Relaxed surfaces of BaTi6O12 (I4/m)

Miller indices refer to the conventional cell with roughly a = 10.2 Å, c = 8.9 Å. A slab's termination, or an adsorbate's site, needn't be the most stable one. Unless it was free, the lattice is the bulk crystal's, which may come from another functional.

A (101) slab (4 Ba, 48 O and 24 Ti atoms, net moment 8 μB), relaxed in r2SCAN+U:
76
Lattice="8.4605 0 0 -2.3453 8.1289 0 0 0 29.0484" pbc="T T F"
Ti 1.396 0.187 8.386
O -0.057 6.666 8.699
O 5.891 7.004 8.69
O 3.124 0.863 8.802
O 6.469 1.047 8.837
O 5.926 3.922 8.864
O 2.837 6.747 8.879
O -0.019 4.155 9.161
Ti -1.504 5.472 9.168
O 0.567 1.609 9.295
Ti 7.266 2.63 9.323
Ba 3.039 4.015 9.383
Ti 4.254 7.593 9.707
Ti 1.382 7.548 9.831
O -1.476 5.573 10.977
O 1.364 5.853 10.987
O 2.803 8.113 11.028
O 7.424 2.678 11.121
O 4.251 5.837 11.085
O 2.314 0.207 11.296
Ti 0.807 1.29 11.27
Ti 0.157 4.42 11.253
O 5.574 8.037 11.261
O 1.679 3.045 11.447
Ti 5.704 6.361 12.223
Ti 2.753 6.407 12.318
Ba 5.881 1.771 13.126
O 0.673 1.427 13.202
O 0.102 4.21 13.241
Ti 2.323 0.171 13.327
O 5.767 4.661 13.314
O 2.914 4.654 13.405
Ti 1.741 3.153 13.451
O -1.23 6.772 13.484
O 3.24 1.91 13.596
O 4.442 6.901 13.551
O 1.694 7.303 13.664
Ti -1.061 5.092 14.448
Ti 4.327 5.18 14.601
O 1.572 2.97 15.385
O 2.371 0.234 15.453
O 7.285 3.372 15.497
O 4.496 3.501 15.564
O 0.352 5.619 15.643
Ti 1.525 7.12 15.597
Ti 3.288 1.972 15.721
O 5.959 5.612 15.734
O 4.938 0.717 15.846
O 3.164 6.062 15.807
Ba 8.191 0.372 15.922
Ti 0.513 3.866 16.73
Ti 6.022 3.912 16.825
O 1.587 7.228 17.601
Ti 4.804 0.853 17.778
O 3.297 1.937 17.752
O 6.152 2.235 17.788
Ti 3.109 5.853 17.796
O 4.302 7.595 17.928
O 0.463 2.16 18.02
O -0.985 4.435 17.964
O 1.902 4.42 18.061
O 4.742 4.699 18.072
Ti 1.884 2.724 19.218
Ti 7.473 2.679 19.342
Ba 0.227 6.257 19.665
Ti 4.461 7.643 19.726
O 5.044 0.535 19.753
Ti 4.77 4.8 19.881
O 3.285 6.117 19.888
O 7.603 1.096 20.212
O 2.487 1.281 20.247
O 0.429 3.525 20.17
O 5.801 6.351 20.184
O 3.323 3.607 20.349
O 5.835 3.269 20.359
Ti 4.215 1.957 20.662

A (123) slab (10 Ba, 120 O and 60 Ti atoms, net moment 16 μB), relaxed in r2SCAN+U with the first 72 atoms held:
190
Lattice="8.4605 0 0 2.3453 21.9084 0 0 0 29.0711" pbc="T T F"
Ti 5.152 5.543 12.144
Ti 2.493 3.146 12.326
Ti 3.335 10.466 12.423
Ti 4.064 17.74 12.392
O 3.99 7.023 12.549
O 5.551 21.628 12.545
O 6.784 6.632 12.631
O 7.522 13.829 12.63
O 4.765 14.243 12.565
O 2.762 21.044 12.631
O 1.125 6.452 12.671
O 1.91 13.756 12.676
O 8.346 21.143 12.697
Ba 8.336 16.496 12.873
O 1.534 1.623 13.217
O 2.358 8.937 13.284
O 4.927 9.566 13.284
O 3.029 16.27 13.3
O 5.599 16.899 13.3
O 4.077 2.305 13.367
Ba 8.081 9.34 13.711
O 8.071 4.693 13.888
O 6.047 12.08 13.909
O 6.831 19.384 13.913
O 2.406 4.208 14.04
O 5.195 4.792 13.954
O 3.192 11.593 14.019
O 8.895 12.007 13.954
O 3.966 18.813 14.035
O 9.633 19.204 13.953
Ti 3.893 8.097 14.192
Ti 4.622 15.37 14.162
Ti 3.119 0.782 14.258
Ti 2.804 20.293 14.441
Ti 1.301 5.705 14.537
Ti 6.655 5.962 14.534
Ti 2.033 13.027 14.496
Ti 7.498 13.282 14.631
Ti 8.269 20.548 14.575
Ti 4.838 10.885 14.813
Ti 4.064 3.57 14.879
Ti 5.68 18.205 14.909
O 5.551 7.459 15.032
O 6.335 14.762 15.036
O 4.765 0.074 15.052
O 2.762 6.875 15.118
O 9.129 14.372 15.118
O 9.867 21.568 15.117
O 8.346 6.974 15.183
O 3.47 14.191 15.158
O 4.255 21.495 15.162
Ba 8.336 2.327 15.36
O 3.879 9.362 15.704
O 3.029 2.101 15.787
O 5.599 2.73 15.787
O 4.703 16.676 15.771
O 7.272 17.305 15.771
O 6.423 10.044 15.854
Ba 1.966 17.079 16.198
O 1.172 5.035 16.44
O 6.831 5.215 16.4
O 1.956 12.432 16.374
O 7.54 12.531 16.44
O 2.78 19.747 16.441
O 8.392 19.819 16.395
O 3.966 4.644 16.522
O 4.751 11.947 16.526
O 5.537 19.332 16.506
Ti 4.622 1.201 16.648
Ti 5.464 8.521 16.745
Ti 6.238 15.836 16.679
Ti 2.804 6.124 16.927
O 0.837 1.442 8.333
Ba 3.315 1.32 8.403
O 1.598 8.632 8.37
O 2.222 15.882 8.427
O 6.585 19.142 8.625
O 4.967 4.146 8.687
O 2.282 3.744 8.9
O 7.766 3.755 8.93
O 5.759 11.199 8.911
O 2.944 11.259 8.931
O 3.763 18.425 8.927
O 7.547 6.553 9.121
O 8.538 10.693 9.092
O 9.379 18.191 9.083
Ti 0.79 7.361 9.311
Ti 0.105 0.011 9.37
Ti 6.466 5.007 9.413
Ti 1.634 14.541 9.506
Ti 0.712 2.884 9.625
Ti 1.745 10.082 9.628
Ti 7.346 11.935 9.65
Ti 2.443 17.305 9.627
Ti 8.159 19.417 9.621
Ti 5.055 19.477 9.573
O 4.201 21.149 9.614
Ti 3.513 4.914 9.655
Ti 4.365 12.188 9.674
O 2.232 6.361 9.948
O 8.714 13.308 9.877
O 3.243 13.779 10.022
O 9.521 20.748 9.979
O 5.022 6.193 10.148
O 5.949 13.326 10.233
Ba 5.835 8.689 10.441
O 6.884 20.959 10.362
O 8.29 1.401 10.675
O 2.548 1.802 10.729
O 9.022 8.432 10.758
O 3.225 9.138 10.766
O 9.9 15.813 10.825
O 3.966 16.514 10.893
O 6.603 4.446 11.231
O 0.856 3.934 11.318
O 3.798 4.246 11.348
O 1.651 11.063 11.446
O 7.28 11.41 11.429
O 4.519 11.594 11.406
O 8.033 18.825 11.373
O 5.242 19.009 11.394
Ba 5.69 1.519 11.483
O 2.429 18.415 11.482
Ti 1.548 0.409 11.623
Ti 2.325 7.662 11.643
Ti 3.134 14.98 11.706
Ti 9.017 12.525 11.917
Ti 9.793 19.855 11.967
Ti 6.661 20.236 12.044
Ti 8.245 5.247 12.132
Ti 5.97 12.924 12.066
Ti 8.172 6.42 16.939
Ti 3.64 13.339 17.027
Ti 4.332 20.652 17.005
Ti 8.969 13.72 17.104
Ti 9.745 21.05 17.155
Ti 5.632 4.005 17.428
Ti 6.409 11.258 17.448
Ti 7.168 18.595 17.365
O 0.677 0.257 17.642
O 6.306 0.604 17.626
Ba 2.267 10.148 17.588
O 7.873 15.161 17.589
O 3.438 0.073 17.665
O 4.159 7.421 17.723
O 5.06 14.566 17.677
O 2.269 14.75 17.698
O 1.354 7.221 17.84
O 7.1 7.732 17.753
O 6.335 17.061 18.178
O 8.862 17.762 18.246
O 4.732 2.529 18.305
O 7.395 3.235 18.313
O 5.409 9.865 18.342
O 8.127 10.266 18.396
Ba 2.121 2.978 18.631
O 3.418 12.616 18.709
O 4.353 20.249 18.838
O 2.935 5.474 18.923
O 7.059 19.796 19.049
O 5.724 5.306 19.123
O 9.241 12.827 19.092
O 10.048 20.268 19.194
Ti 6.212 1.585 19.444
Ti 4.443 6.753 19.416
Ti 7.245 8.783 19.446
Ti 2.143 14.158 19.45
Ti 7.859 16.27 19.444
Ti 5.936 21.387 19.397
Ti 2.955 21.641 19.421
O 6.1 12.426 19.457
Ti 5.247 14.099 19.498
Ti 8.668 19.034 19.565
Ti 1.49 6.66 19.658
Ti 7.852 11.656 19.701
Ti 7.166 4.306 19.76
O 7.879 0.974 19.979
O 8.87 5.114 19.95
O 9.383 15.384 19.988
O 5.013 0.408 20.14
O 8.651 7.911 20.141
O 6.539 15.15 20.144
O 2.198 0.468 20.16
O 5.674 7.923 20.171
O 2.99 7.521 20.384
O 3.716 14.433 20.446
O 8.08 17.693 20.644
O 6.359 3.034 20.701
O 7.119 10.224 20.738
Ba 4.641 10.347 20.668

A (310) slab (8 Ba, 96 O and 48 Ti atoms, net moment 16 μB), relaxed in r2SCAN+U:
152
Lattice="8.9089 0 0 -4.4544 16.0837 0 0 0 29.0422" pbc="T T F"
O -2.963 13.097 7.81
O 2.963 13.097 7.81
O 0 13.09 7.857
Ti -1.506 13.255 8.876
Ti 1.506 13.255 8.876
Ti 4.454 13.276 8.872
O -1.466 15.271 8.944
O 1.466 15.271 8.944
O 4.454 15.292 8.916
O 1.509 3.938 9.003
O 4.454 3.925 8.982
O 7.4 3.938 9.003
O 4.454 11.358 9.375
Ti 2.989 2.818 9.546
Ti 5.92 2.818 9.546
Ti 0 2.907 9.544
O -1.47 11.353 9.512
O 1.47 11.353 9.512
O 1.494 1.495 9.563
O 4.454 1.484 9.627
O 7.415 1.495 9.563
O 4.454 8.818 10.128
Ti 3.035 10.233 10.081
Ti 5.874 10.233 10.081
Ti 0 10.263 10.148
Ti 0 15.584 10.15
Ti -2.968 15.681 10.069
Ti 2.968 15.681 10.069
Ba 2.499 6.284 10.189
Ba 6.41 6.284 10.189
O -1.461 8.927 10.314
O 1.461 8.927 10.314
O -2.972 13.701 10.321
O 2.972 13.701 10.321
O 0 13.69 10.436
O 0 3.3 11.285
O 2.996 3.402 11.262
O 5.913 3.402 11.262
O -1.513 15.859 11.448
O 1.513 15.859 11.448
O 4.454 15.953 11.404
O 3.001 10.493 11.894
O 5.908 10.493 11.894
O 0 10.555 11.918
O 4.454 5.538 12.162
O -1.453 5.515 12.306
O 1.453 5.515 12.306
Ti 4.454 9.07 12.346
O 2.973 7.747 12.537
O 5.936 7.747 12.537
Ti -1.494 9.092 12.461
Ti 1.494 9.092 12.461
Ti 1.491 3.542 12.65
Ti 7.418 3.542 12.65
Ti 4.454 3.595 12.654
O 0 7.8 12.707
Ba -1.957 12.996 12.72
Ba 1.957 12.996 12.72
O 4.454 1.746 13.006
O 1.475 1.677 13.064
O 7.433 1.677 13.064
Ti 0 0.42 13.222
Ti 3.031 0.432 13.27
Ti 5.878 0.432 13.27
Ti 0 6.05 13.513
Ti 3.042 6.091 13.545
Ti 5.867 6.091 13.545
O 0 15.202 13.772
O -3.01 15.29 13.785
O 3.01 15.29 13.785
O 0 4.077 13.949
O 3.035 4.105 13.893
O 5.874 4.105 13.893
O 4.454 9.574 14.246
O -1.481 9.69 14.279
O 1.481 9.69 14.279
O -1.481 6.393 14.763
O 1.481 6.393 14.763
O 4.454 6.51 14.796
O -3.035 11.978 15.149
O 0 12.007 15.093
O 3.035 11.978 15.149
O 3.01 0.794 15.257
O 5.899 0.794 15.257
O 0 0.881 15.27
Ti 0 10.034 15.529
Ti 3.042 9.993 15.497
Ti 5.867 9.993 15.497
Ti -3.031 15.652 15.772
Ti 0 15.663 15.82
Ti 3.031 15.652 15.772
O 4.454 14.337 16.036
O -1.475 14.406 15.979
O 1.475 14.406 15.979
Ba 1.957 3.087 16.322
Ba 6.952 3.087 16.322
O 0 8.284 16.335
Ti -1.491 12.542 16.392
Ti 1.491 12.542 16.392
Ti 4.454 12.488 16.388
O 2.973 8.337 16.505
O 5.936 8.337 16.505
Ti -1.494 6.991 16.581
Ti 1.494 6.991 16.581
Ti 4.454 7.014 16.697
O -1.453 10.569 16.736
O 1.453 10.569 16.736
O 4.454 10.546 16.88
O 0 5.528 17.125
O 3.001 5.591 17.148
O 5.908 5.591 17.148
O 4.454 0.131 17.638
O 1.513 0.224 17.594
O 7.396 0.224 17.594
O -2.996 12.682 17.78
O 2.996 12.682 17.78
O 0 12.784 17.758
O 0 2.394 18.606
O 2.972 2.382 18.721
O 5.937 2.382 18.721
O -1.461 7.157 18.728
O 1.461 7.157 18.728
Ti 0 0.5 18.892
Ti 0 5.82 18.894
O 4.454 7.266 18.914
Ba -2.499 9.8 18.853
Ba 2.499 9.8 18.853
Ti 2.968 0.402 18.973
Ti 5.941 0.402 18.973
Ti 3.035 5.85 18.961
Ti 5.874 5.85 18.961
O 4.454 14.6 19.415
O 1.47 4.731 19.53
O 7.439 4.731 19.53
Ti 0 13.177 19.498
Ti -2.989 13.265 19.496
Ti 2.989 13.265 19.496
O -1.494 14.589 19.479
O 1.494 14.589 19.479
O 4.454 4.725 19.667
O -1.509 12.146 20.04
O 1.509 12.146 20.04
O 1.466 0.813 20.098
O 4.454 0.791 20.127
O 7.443 0.813 20.098
O 4.454 12.158 20.06
Ti 1.506 2.829 20.166
Ti 4.454 2.808 20.171
Ti 7.403 2.829 20.166
O 0 2.993 21.185
O 2.963 2.986 21.232
O 5.945 2.986 21.232

A (111) slab (8 Ba, 96 O and 48 Ti atoms, net moment 16 μB), relaxed in r2SCAN+U:
152
Lattice="13.5219 0 0 5.8696 12.1816 0 0 0 28.4147" pbc="T T F"
O 10.745 3.81 7.84
O 0.44 0.165 8.39
O 9.268 0.608 8.399
Ti 10.223 2.219 8.558
O 12.994 5.604 8.736
O 6.072 9.313 8.689
Ti 11.153 5.29 9.035
O 4.616 6.391 9.191
O 9.23 5.561 9.293
Ba 15.813 9.99 9.306
O 11.728 1.558 9.389
Ti 13.598 1.582 9.463
Ti 5.703 7.772 9.618
Ti 6.444 10.908 9.598
O 15.373 6.903 9.731
O 8.248 11.045 9.694
O 9.063 2.621 9.871
O 14.074 3.319 9.948
Ti 14.375 5.295 9.886
O 11.042 7.133 9.929
Ti 8.401 0.662 10.167
O 17.96 10.955 10.201
O 13.431 11.21 10.181
O 7.164 7.019 10.402
Ti 9.267 7.117 10.423
O 11.24 4.297 10.556
O 4.764 0.098 10.721
Ti 3.436 6.399 10.697
O 4.303 8.266 10.737
Ti 9.207 4.261 10.905
O 2.587 4.735 10.922
O 0.38 0.582 10.971
O 9.064 8.872 11.028
Ti 9.555 10.782 10.953
Ti 11.808 0.478 11.135
O 9.843 0.108 11.163
O 7.236 4.209 11.219
Ba 12.978 8.33 11.426
O 7.307 1.435 11.548
O 13.617 5.599 11.533
O 6.369 9.896 11.511
Ti 12.705 3.722 11.747
Ba 3.222 2.165 11.791
Ti 12.202 11.868 11.771
O 9.154 6.032 11.896
Ti 18.035 9.826 11.927
O 4.977 5.751 11.991
O 15.99 9.712 11.952
Ti 6.841 5.899 12.051
O 11.147 10.129 12.073
O 11.758 2.005 12.243
O 16.016 6.942 12.411
O 8.726 11.189 12.532
Ti 7.278 2.999 12.708
O 9.205 3.298 12.701
Ti 7.836 9.24 12.678
O 17.72 11.479 12.781
O 5.349 2.953 12.942
Ti 15.2 5.181 12.866
O 14.141 3.334 12.986
O 13.711 11.118 12.976
Ti 15.582 11.366 13.008
O 7.015 7.47 13.158
O 11.692 4.27 13.444
O 5.304 0.16 13.507
O 4.49 8.76 13.508
Ti 16.01 8.403 13.605
Ti 10.651 2.573 13.724
O 7.056 4.803 13.702
Ti 5.015 4.787 13.772
Ti 10.353 10.609 13.815
Ba 0.591 0.354 13.942
O 3.055 4.348 13.881
O 13.96 8.416 13.878
O 9.335 8.932 13.945
O 9.824 0.845 13.955
O 7.272 2.139 14.534
O 14.024 5.642 14.46
Ba 9.736 6.133 14.473
O 6.861 9.737 14.47
O 15.758 10.252 14.537
Ti 5.311 1.7 14.643
Ti 5.843 8.06 14.6
O 3.271 1.684 14.713
Ti 13.197 3.914 14.691
Ti 13.708 10.266 14.81
O 5.022 6.327 14.908
O 11.706 9.909 14.906
O 12.156 2.217 14.971
O 9.181 11.199 15.257
O 9.707 3.153 15.429
Ti 14.136 7.302 15.407
O 16.007 7.55 15.439
Ti 8.648 1.306 15.549
O 4.978 3.534 15.473
O 11.998 7.189 15.634
O 14.643 3.189 15.714
Ti 3.049 3.488 15.707
Ti 8.36 9.429 15.737
O 7.47 7.48 15.883
O 13.702 11.727 16.004
O 12.091 4.482 16.172
O 5.05 8.54 16.342
Ti 3.486 0.588 16.363
O 5.35 0.736 16.423
O 1.172 0.455 16.518
Ti 11.683 8.843 16.488
O 13.728 8.956 16.462
Ba 7.105 4.322 16.623
Ti 3.994 6.801 16.644
Ti 11.144 2.765 16.668
O 10.231 0.888 16.882
O 3.019 5.052 16.866
O 9.827 8.772 16.904
Ba 16.74 10.338 16.988
O 3.09 2.278 17.196
Ti 12.041 6.009 17.28
O 14.006 6.379 17.252
O 9.946 5.905 17.444
O 7.132 9.796 17.387
O 7.74 1.752 17.493
Ti 1.119 2.226 17.51
Ti 6.641 7.887 17.461
Ti 6.891 0.087 17.718
O 5.562 6.389 17.693
O 11.893 10.402 17.678
O 12.608 2.19 17.858
Ti 6.929 11.551 17.992
O 9.032 11.649 18.012
Ti 15.447 5.825 18.248
O 16.287 7.458 18.234
O 11.758 7.714 18.213
Ti 9.473 1.191 18.529
O 9.775 3.168 18.467
O 14.786 3.865 18.544
O 18.676 11.536 18.485
O 7.948 7.623 18.721
O 14.345 11.766 18.684
Ti 9.752 7.761 18.817
Ti 10.494 10.896 18.797
Ti 10.25 4.905 18.951
O 12.12 4.929 19.026
O 1.096 0.926 19.122
Ba 13.905 8.678 19.109
O 5.711 0.096 19.224
Ti 12.696 1.197 19.38
O 10.854 0.883 19.678
O 10.125 9.356 19.726
Ti 13.625 4.268 19.857
O 14.581 5.879 20.016
O 9.886 6.322 20.025
O 13.104 2.677 20.574

A (121) slab (6 Ba, 72 O and 36 Ti atoms, net moment 12 μB), relaxed in r2SCAN+U:
114
Lattice="8.4605 0 0 1.4246 13.4467 0 0 0 28.2301" pbc="T T F"
O 6.719 12.482 7.598
O 6.369 9.016 8.076
O 5.068 4.037 8.356
Ti 6.643 10.83 8.398
O 9.368 13.09 8.451
Ti 6.122 0.279 8.708
O 2.371 5.867 8.91
O 8.344 10.415 9.009
O 4.558 1.367 9.081
Ti 4.081 5.284 9.204
Ti 8.071 8.431 9.257
O 8.093 6.502 9.381
O 7.008 1.896 9.541
Ba 1.131 2.028 9.607
O 5.193 6.659 9.618
Ti 5.201 8.729 9.698
O 5.501 10.774 9.743
Ti 5.376 2.858 9.827
O 2.511 10.803 9.771
Ti 9.496 11.847 9.805
O 7.591 12.858 10.308
Ti 1.247 6.225 10.363
O 1.272 8.216 10.369
O 3.833 3.964 10.487
O 1.08 4.311 10.786
O 6.611 4.378 10.784
O 6.818 8.363 10.754
Ti 6.702 6.26 10.906
O 3.882 8.694 11.043
O 1.759 13.161 11.068
Ti 2.245 9.609 11.246
Ba 4.766 12.757 11.207
Ti 7.044 0.896 11.517
O 9.16 10.825 11.649
O 5.332 1.892 11.65
O 2.684 6.104 11.759
O 2.556 2.173 12.05
O 8.302 6.249 11.986
Ti 2.7 4.157 12.089
O 8.27 2.206 12.16
Ti 8.05 4.243 12.168
O 5.575 6.49 12.453
O 3.146 11.013 12.475
Ti 3.784 7.456 12.642
Ti 1.559 12.157 12.806
O 2.118 8.681 13.044
Ti 4.297 2.068 13.24
O 4.187 4.084 13.249
Ba 7.479 9.138 13.207
O 8.412 13.175 13.163
O 1.319 4.043 13.404
O 1.309 0.089 13.555
Ti 1.23 2.022 13.573
O 5.645 13.442 13.568
O 4.692 8.888 13.748
O 7.013 4.33 13.813
Ti 5.328 5.435 14.066
Ti 3.133 9.955 14.164
O 1.447 11.06 14.417
O 3.769 6.503 14.482
O 2.816 1.948 14.662
O 5.727 1.854 14.676
Ti 7.231 13.368 14.657
O 7.141 11.347 14.826
Ba 0.982 6.252 15.023
O 4.273 11.306 14.981
Ti 4.164 13.322 14.99
O 8.509 2.215 15.067
O 6.343 6.71 15.186
Ti 6.901 3.233 15.424
Ti 4.676 7.935 15.588
O 5.315 4.377 15.755
O 2.886 8.901 15.777
Ti 8.871 11.147 16.062
Ti 5.76 11.233 16.141
O 8.65 13.185 16.07
O 8.619 9.141 16.244
O 5.905 13.217 16.181
O 5.776 9.287 16.471
O 1.704 0.051 16.58
O 7.761 4.566 16.581
Ti 8.452 1.047 16.713
Ba 3.695 2.633 17.024
Ti 6.216 5.782 16.984
O 6.701 2.229 17.162
O 4.578 6.696 17.187
Ti 1.759 9.13 17.325
O 1.85 11.012 17.446
O 7.38 11.079 17.444
O 1.642 7.027 17.476
O 4.628 11.427 17.743
O 0.87 2.533 17.922
O 7.189 7.174 17.861
Ti 7.213 9.166 17.867
Ti 7.425 3.543 18.425
Ti 3.084 12.532 18.403
O 2.96 4.616 18.488
O 5.949 4.588 18.459
Ti 3.259 6.662 18.532
O 3.268 8.732 18.612
Ba 7.329 13.362 18.623
O 0.028 0.048 18.689
O 8.828 8.888 18.849
Ti 8.85 6.959 18.973
Ti 4.38 10.106 19.026
O 2.478 0.577 19.149
O 8.577 4.976 19.221
O 6.089 9.524 19.32
Ti 0.913 1.664 19.522
O 7.553 2.301 19.779
Ti 1.817 4.56 19.832
O 3.393 11.354 19.874
O 2.091 6.375 20.154
O 1.742 2.908 20.632

A (110) slab (4 Ba, 48 O and 24 Ti atoms, net moment 8 μB), relaxed in r2SCAN+U with the first 29 atoms held:
76
Lattice="8.4605 0 0 -3.7699 7.5741 0 0 0 29.8896" pbc="T T F"
O 3.334 1.431 12.428
O 4.895 3.951 12.428
O -1.929 6.434 12.422
O 0.486 1.399 12.508
O 3.655 6.516 12.508
O 2.094 3.943 12.612
O 6.189 1.406 12.927
O -0.701 3.93 13.012
O 0.86 6.45 13.012
Ti 4.543 0.747 13.761
Ti 6.046 3.174 13.761
Ti -0.798 5.733 13.785
O 4.454 2.481 14.797
O -2.333 4.985 14.77
O -0.811 7.442 14.77
Ba 1.3 2.1 15.093
Ba 3.39 5.475 15.093
O 5.502 0.133 15.416
O 7.023 2.59 15.416
O 0.236 5.093 15.389
Ti 5.488 1.841 16.401
Ti -1.356 4.4 16.424
Ti 0.147 6.827 16.424
O 3.83 1.124 17.174
O 5.391 3.644 17.174
O -1.499 6.168 17.259
O 2.597 3.631 17.573
O 1.036 1.058 17.678
O 4.205 6.175 17.678
O 6.25 1.369 8.143
O -0.714 3.929 8.163
O 0.855 6.463 8.163
Ba 0.668 1.782 8.442
Ba 3.393 6.182 8.442
Ti -0.493 5.545 9.125
Ti 4.78 0.624 9.227
Ti 6.262 3.016 9.227
O -2.425 5.012 9.657
O -0.877 7.511 9.657
O 4.462 2.476 9.788
O -3.588 7.461 10.321
O -1.049 2.373 10.498
O 1.809 2.445 10.473
O 3.308 4.865 10.473
O 2.099 7.456 10.498
O 0.424 4.977 10.551
Ti 1.968 0.529 11.31
Ti 5.094 5.577 11.31
Ti 3.392 3.139 11.428
Ti 7.413 0.649 11.696
Ti 0.396 3.241 11.653
Ti 1.965 5.776 11.653
O 6.596 1.155 17.838
O -0.244 3.614 17.775
O 1.346 6.183 17.775
Ti 2.707 1.895 18.549
Ti 4.2 4.307 18.549
Ti -2.721 6.924 18.515
Ti -0.395 1.988 18.914
Ti 1.177 4.51 18.878
Ti 2.735 7.042 18.914
O 2.529 0.166 19.624
O 1.254 2.743 19.627
O 2.794 5.23 19.627
O 5.669 5.236 19.624
O 8.118 0.212 19.665
O 4.131 2.681 19.664
O 5.394 0.133 20.224
O 6.975 2.686 20.224
O 0.041 5.214 20.153
Ti -1.754 4.585 20.986
Ti -0.195 7.102 20.986
Ti 5.168 2.039 21.056
O 3.971 1.028 21.993
O 5.54 3.561 21.993
O -1.341 6.07 21.981

A (130) slab (8 Ba, 96 O and 48 Ti atoms, net moment 16 μB), relaxed in r2SCAN+U:
152
Lattice="8.9089 0 0 -4.4544 16.0837 0 0 0 29.1354" pbc="T T F"
O 2.981 7.359 8.041
O 5.928 7.359 8.041
O 0 7.249 8.058
O 0 11.439 8.69
O -3.012 11.468 8.79
O 3.012 11.468 8.79
O 0 0.281 9.059
O 2.941 0.414 9.087
O 5.968 0.414 9.087
Ti -1.492 7.364 9.144
Ti 1.492 7.364 9.144
Ti 4.454 7.357 9.142
O 0 14.001 9.184
Ti -1.422 12.631 9.274
Ti 1.422 12.631 9.274
Ti 4.454 12.59 9.34
O -2.983 13.922 9.293
O 2.983 13.922 9.293
O -1.498 9.057 9.807
O 1.498 9.057 9.807
O 4.454 9.024 9.889
Ti 0 15.79 9.935
Ti -2.982 15.715 9.962
Ti 2.982 15.715 9.962
Ba 2.582 3.121 10.238
Ba 6.327 3.121 10.238
O 2.939 6.394 10.277
O 5.969 6.394 10.277
O 0 6.586 10.399
Ti 0 10.29 10.387
Ti 2.965 10.294 10.417
Ti 5.944 10.294 10.417
O -1.478 11.745 10.883
O 1.478 11.745 10.883
O 4.454 11.806 10.975
O 4.454 1.316 11.165
O 1.439 1.172 11.27
O 7.47 1.172 11.27
O -1.444 15.179 11.329
O 1.444 15.179 11.329
O 4.454 15.116 11.354
O 4.454 4.567 11.744
O 1.418 4.676 11.9
O 7.49 4.676 11.9
Ti 0 6.03 12.166
Ti 3.025 6.006 12.154
Ti 5.883 6.006 12.154
O 0 9.602 12.203
O 2.975 9.669 12.28
O 5.934 9.669 12.28
Ti 0 0.597 12.463
Ti 3.027 0.621 12.483
Ti 5.882 0.621 12.483
O 4.454 7.247 12.651
O -1.497 7.151 12.767
O 1.497 7.151 12.767
O 2.96 2.557 13.043
O 5.949 2.557 13.043
O 0 2.455 13.183
Ba -2.495 12.872 13.156
Ba 2.495 12.872 13.156
Ti -1.423 9.009 13.394
Ti 1.423 9.009 13.394
Ti 4.454 9.049 13.373
Ti 4.454 3.707 13.603
O -2.96 16.056 13.598
O 2.96 16.056 13.598
O 4.454 0.094 13.717
Ti 1.403 3.719 13.662
Ti 7.506 3.719 13.662
O 3.03 5.024 13.926
O 5.879 5.024 13.926
O 0 5.112 14.084
O 4.454 10.803 14.383
O -1.437 10.697 14.46
O 1.437 10.697 14.46
O 3.017 8.603 14.676
O 5.892 8.603 14.676
O 0 8.498 14.752
O 4.454 14.188 15.052
O -1.425 14.277 15.209
O 1.425 14.277 15.209
O 4.454 3.123 15.419
O 1.495 3.245 15.537
O 7.414 3.245 15.537
Ti -3.051 15.582 15.473
Ti 0 15.594 15.532
Ti 3.051 15.582 15.473
Ti 3.032 10.291 15.741
Ti 5.877 10.291 15.741
Ti 0 10.252 15.763
O 0 0.762 15.952
Ba 1.96 6.429 15.979
Ba 6.949 6.429 15.979
O 2.96 0.66 16.092
O 5.949 0.66 16.092
O -2.957 12.149 16.368
O 2.957 12.149 16.368
O 0 12.054 16.484
Ti 0 2.619 16.673
Ti 3.027 2.595 16.652
Ti 5.882 2.595 16.652
O -1.48 9.632 16.856
O 1.48 9.632 16.856
O 4.454 9.698 16.932
Ti -1.429 13.295 16.981
Ti 1.429 13.295 16.981
Ti 4.454 13.27 16.97
O -3.036 14.625 17.236
O 3.036 14.625 17.236
O 0 14.733 17.392
O 3.01 4.122 17.807
O 5.898 4.122 17.807
O 0 4.184 17.782
O 1.439 2.045 17.866
O 7.47 2.045 17.866
O 4.454 1.901 17.971
O 0 7.494 18.161
O 2.976 7.555 18.252
O 5.933 7.555 18.252
Ti -1.49 9.007 18.719
Ti 1.49 9.007 18.719
Ti 4.454 9.011 18.749
O 4.454 12.714 18.737
Ba 2.582 0.096 18.897
Ba 6.327 0.096 18.897
O -1.515 12.907 18.858
O 1.515 12.907 18.858
Ti 4.454 3.51 19.201
Ti 1.473 3.585 19.174
Ti 7.436 3.585 19.174
O 0 10.276 19.246
O 2.956 10.243 19.328
O 5.952 10.243 19.328
O -1.472 5.378 19.842
O 1.472 5.378 19.842
Ti 0 6.711 19.796
Ti 3.032 6.67 19.862
Ti 5.877 6.67 19.862
O 2.941 2.802 20.048
O 5.968 2.802 20.048
O 4.454 5.3 19.952
Ti -2.962 11.936 19.992
Ti 0 11.943 19.994
Ti 2.962 11.936 19.992
O 0 2.936 20.076
O -1.442 7.832 20.346
O 1.442 7.832 20.346
O 4.454 7.862 20.446
O -1.473 11.941 21.094
O 1.473 11.941 21.094
O 4.454 12.051 21.077
